Relaxed surfaces of Ti2ON (P4/mmm)

Miller indices refer to the conventional cell with roughly a = 3.0 Å, c = 4.3 Å. A slab's termination, or an adsorbate's site, needn't be the most stable one. Unless it was free, the lattice is the bulk crystal's, which may come from another functional.

A (110) slab with S added as an adsorbate (8 N, 8 O, 1 S and 16 Ti atoms), relaxed in RPBE with the first 16 atoms held:
33
Lattice="4.2934 4.2943 0 -4.2934 4.2943 0 0 0 21.1415" pbc="T T F"
N 0 0 5.984
O -2.147 2.147 5.994
O 2.147 2.147 5.994
N 0 4.294 5.984
Ti -2.147 4.294 6.217
Ti 2.147 4.294 6.217
Ti 0 2.147 6.258
Ti 0 6.442 6.258
Ti 0 0 8.247
Ti -2.147 2.147 8.247
N 0 2.147 8.247
Ti 2.147 2.147 8.247
O -2.147 4.294 8.247
Ti 0 4.294 8.247
O 2.147 4.294 8.247
N 0 6.442 8.247
N 0.009 0.017 10.391
Ti 0.034 2.169 10.355
Ti 2.146 4.23 10.415
N -0.01 4.311 10.392
O -2.147 6.401 10.405
O 2.147 6.387 10.386
Ti -0.033 6.462 10.355
Ti -2.148 4.216 10.62
Ti -4.245 4.297 12.411
Ti -0.051 4.298 12.411
Ti -2.148 2.306 12.452
O 2.146 4.279 12.466
N 0.007 2.171 12.557
N -0.01 6.466 12.557
O -2.148 4.403 12.758
Ti 2.146 2.212 13.145
S 2.144 2.443 15.244

A (110) slab (7 N, 7 O and 14 Ti atoms), relaxed in r2SCAN with the first 12 atoms held:
28
Lattice="4.2449 0 0 0 4.2429 0 0 0 27.4288" pbc="T T F"
N 0 0 11.593
Ti 2.122 0 11.593
Ti 0 2.121 11.593
O 2.122 2.121 11.593
Ti 0 0 13.714
O 2.122 0 13.714
N 0 2.121 13.714
Ti 2.122 2.121 13.714
N 0 0 15.836
Ti 2.122 0 15.836
Ti 0 2.121 15.836
O 2.122 2.121 15.836
N 0 0 7.228
O 2.122 2.121 7.205
Ti 2.122 0 7.479
Ti 0 2.121 7.489
Ti 2.122 2.121 9.339
Ti 0 0 9.489
O 2.122 0 9.513
N 0 2.121 9.491
Ti 0 0 17.94
O 2.122 0 17.916
N 0 2.121 17.938
Ti 2.122 2.121 18.09
Ti 0 2.121 19.939
Ti 2.122 0 19.95
N 0 0 20.201
O 2.122 2.121 20.224

A (001) slab (4 N, 4 O and 8 Ti atoms), relaxed in r2SCAN with the first 8 atoms held:
16
Lattice="3.0002 0 0 0 3.0002 0 0 0 29.557" pbc="T T F"
Ti 0 0 11.595
N 1.5 1.5 11.595
O 0 0 13.717
Ti 1.5 1.5 13.717
Ti 0 0 15.84
N 1.5 1.5 15.84
O 0 0 17.962
Ti 1.5 1.5 17.962
N 1.5 1.5 7.264
Ti 0 0 7.435
Ti 1.5 1.5 9.445
O 0 0 9.476
N 1.5 1.5 20.035
Ti 0 0 20.15
Ti 1.5 1.5 22.024
O 0 0 22.371
